Relaxed surfaces of PCu2S4 (I-4)

Miller indices refer to the conventional cell with roughly a = 5.2 Å, c = 10.0 Å. A slab's termination, or an adsorbate's site, needn't be the most stable one. Unless it was free, the lattice is the bulk crystal's, which may come from another functional.

A (112) slab (8 Cu, 4 P and 16 S atoms, net moment 1.8 μB), relaxed in r2SCAN with the first 10 atoms held:
28
Lattice="6.2289 0 0 0 7.114 0 0 0 25.7389" pbc="T T F"
P 2.167 0 10.767
Cu 5.281 1.778 10.767
Cu 2.167 3.557 10.767
S 2.257 0.075 12.829
S 5.379 5.198 12.91
S 5.293 1.916 13.034
S 2.1 3.482 13.055
Cu 0.135 0 13.687
P 0.135 3.557 13.687
Cu 3.25 5.335 13.687
S 3.353 1.999 6.955
S 3.406 5.246 7.033
S 0.066 3.453 7.155
P 4.392 3.526 7.807
Cu 3.802 0.106 7.963
Cu 1.466 4.906 8.02
S 4.299 3.612 9.892
S 1.196 1.627 9.959
S 1.063 5.477 10.111
S 4.147 7.021 10.156
S 0.237 3.581 15.769
S 3.331 1.573 15.962
S 3.188 5.427 15.992
S 6.213 6.891 15.958
Cu 1.149 1.594 16.105
Cu 4.28 3.536 16.152
P 4.297 7.025 16.842
S 4.393 6.97 18.76

A (001) slab (12 Cu, 6 P and 24 S atoms, net moment 3.3 μB), relaxed in r2SCAN with the first 16 atoms held:
42
Lattice="5.0304 0 0 0 10.0607 0 0 0 29.4803" pbc="T T F"
Cu 0 2.515 12.183
Cu 0 7.546 12.183
S 1.214 1.107 13.488
S 3.817 3.923 13.488
S 1.214 6.137 13.488
S 3.817 8.954 13.488
P 0 0 14.74
Cu 2.515 2.515 14.74
P 0 5.03 14.74
Cu 2.515 7.546 14.74
S 3.923 1.214 15.992
S 1.107 3.817 15.992
S 3.923 6.244 15.992
S 1.107 8.847 15.992
Cu 2.515 0 17.297
Cu 2.515 5.03 17.297
Cu 2.514 0 8.09
S 1.194 1.619 8.353
S 3.632 3.764 8.399
S 1.397 6.297 8.399
S 3.836 8.443 8.352
Cu 0 0 9.544
P 2.522 2.634 9.634
P 2.509 7.427 9.633
Cu 0 5.03 9.664
S 3.609 1.33 10.846
S 1.421 8.731 10.846
S 1.418 3.776 10.968
S 3.613 6.285 10.968
S 1.314 1.411 18.571
S 3.716 3.619 18.571
S 1.267 6.459 18.586
S 3.763 8.632 18.586
P 2.515 7.546 19.817
Cu 5.026 0.055 19.873
P 2.515 2.515 19.88
Cu 0.004 4.975 19.873
S 3.714 1.433 21.095
S 1.316 3.597 21.095
S 3.459 6.197 21.115
S 1.57 8.893 21.115
Cu 0.001 7.544 21.494

A (103) slab (16 Cu, 8 P and 32 S atoms, net moment 0.9 μB), relaxed in r2SCAN with the first 24 atoms held:
56
Lattice="9.4556 0 0 2.6761 9.6983 0 0 0 25.428" pbc="T T F"
S 1.311 0.989 10.701
S 2.649 5.838 10.701
Cu 4.103 4.086 10.947
Cu 5.441 8.935 10.947
S 4.856 0.121 11.254
S 6.194 4.97 11.254
Cu 7.493 3.151 11.653
Cu 8.831 8 11.653
S 9.645 3.816 11.943
S 10.983 8.665 11.943
P 1.427 2.215 12.358
P 2.765 7.064 12.358
S 3.367 2.828 12.714
S 4.705 7.678 12.714
S 6.752 2.096 13.523
S 8.09 6.945 13.523
Cu 8.207 0.345 13.769
Cu 9.545 5.194 13.769
S 0.841 1.229 14.076
S 2.18 6.078 14.076
Cu 3.479 4.258 14.475
Cu 4.817 9.108 14.475
S 4.293 0.074 14.765
S 5.631 4.923 14.765
S 9.466 0.112 6.809
S 9.866 2.043 7.483
S 5.476 0.097 7.758
S 6.874 4.755 7.825
S 11.568 8.43 8.185
Cu 8.038 2.972 8.338
Cu 9.389 8.168 8.607
Cu 2.109 2.013 8.903
S 5.72 7.604 9.026
S 4.168 2.751 9.094
Cu 3.593 7.246 9.316
P 5.4 1.097 9.498
P 6.844 5.895 9.508
S 8.817 6.487 9.924
S 7.354 1.645 9.993
P 6.867 3.326 15.191
P 8.221 8.193 15.175
S 8.857 3.838 15.518
S 10.197 8.723 15.521
Cu 5.632 6.575 16.242
S 2.608 3.107 16.25
S 3.995 8.078 16.398
Cu 4.241 1.527 16.516
Cu 9.186 5.573 16.805
Cu 7.811 0.726 16.874
S 6.302 2.373 16.95
S 7.685 7.206 16.921
P 3.18 4.695 17.404
P 4.342 9.582 17.706
S 1.622 5.833 17.896
S 9.582 1.039 18.143
S 3.428 0.325 18.402

A (101) slab (6 Cu, 3 P and 12 S atoms, net moment 1.8 μB), relaxed in r2SCAN with the first 7 atoms held:
21
Lattice="5.0304 0 0 -2.5152 5.6985 0 0 0 27.0662" pbc="T T F"
Cu 0 2.368 11.584
S 3.729 0.623 12.295
S 1.408 2.917 13.304
P 2.515 1.258 13.841
S -1.214 5.344 14.281
Cu 0 3.552 14.969
S 3.622 1.846 15.482
S 3.441 2.864 7.57
Cu -0.002 4.226 7.911
S 1.594 5.316 8.785
P 2.564 3.521 9.281
S 1.302 1.953 9.783
Cu 2.541 0.14 10.386
S -1.342 4.086 10.934
Cu 0.01 0.156 16.107
S 1.208 4.128 16.788
S 1.444 0.71 17.796
P 0 4.688 18.405
S -1.23 3.16 18.865
Cu -0.318 1.172 19.045
S 1.146 5.21 19.994

A (123) slab (12 Cu, 6 P and 24 S atoms, net moment 2.8 μB), relaxed in r2SCAN with the first 18 atoms held:
42
Lattice="6.2289 0 0 -2.0312 11.0633 0 0 0 26.6796" pbc="T T F"
S 1.206 0.636 11.114
Cu 1.219 8.229 11.386
S 2.368 10.184 11.506
Cu 4.333 6.514 11.855
S -0.911 8.567 12.099
S 2.211 6.667 12.703
P 4.333 3.083 12.794
S -0.825 4.838 12.991
Cu 1.219 1.367 13.264
S 2.368 3.322 13.384
Cu 2.302 10.715 13.733
S 5.318 1.705 13.977
S 0.18 10.869 14.581
P 2.302 7.284 14.672
S 3.373 9.039 14.869
Cu -0.813 5.569 15.141
S 0.337 7.524 15.262
Cu 2.302 3.853 15.611
S 0.518 4.807 7.096
P 0.504 5.5 8.885
Cu -0.61 8.131 8.95
S 4.15 9.663 8.883
S 1.429 7.378 9.156
S 4.755 6.049 9.557
Cu 3.423 4.398 9.968
S 1.285 4.304 10.387
Cu 0.167 2.435 10.469
S 4.225 2.492 10.792
P 4.305 9.955 10.892
S 3.28 5.937 15.885
S 0.188 4.073 16.466
P 2.201 0.403 16.581
S 3.377 2.145 16.747
Cu 3.141 10.134 16.747
S 0.341 0.664 17.289
Cu 0.677 7.99 17.399
S 1.196 10.108 17.815
P 0.079 4.713 18.465
Cu 2.905 3.301 18.573
S 1 6.471 18.926
S 4.355 4.914 18.973
S 1.008 3.275 19.604
